Relaxed crystal structures

ReCoP (Pnma), no spin, relaxed in r2SCAN:
{"group": "Pnma", "cell": {"a": 5.572, "b": 3.761, "c": 6.665}, "sites": [["Re", "4c", 0.0282, 0.25, 0.1695], ["Co", "4c", 0.1391, 0.25, 0.5718], ["P", "4c", 0.259, 0.25, 0.8798]]}

VOsP (Pnma), relaxed in r2SCAN:
{"group": "Pnma", "cell": {"a": 6.099, "b": 3.846, "c": 6.902}, "sites": [["V", "4c", 0.0236, 0.25, 0.1723], ["Os", "4c", 0.1557, 0.25, 0.5584], ["P", "4c", 0.2729, 0.25, 0.8748]]}

Re2P (Pnma), no spin, relaxed in r2SCAN:
{"group": "Pnma", "cell": {"a": 5.528, "b": 2.946, "c": 10.053}, "sites": [["Re", "4c", 0.825, 0.25, 0.0646], ["Re", "4c", 0.8535, 0.25, 0.7868], ["P", "4c", 0.4013, 0.25, 0.102]]}
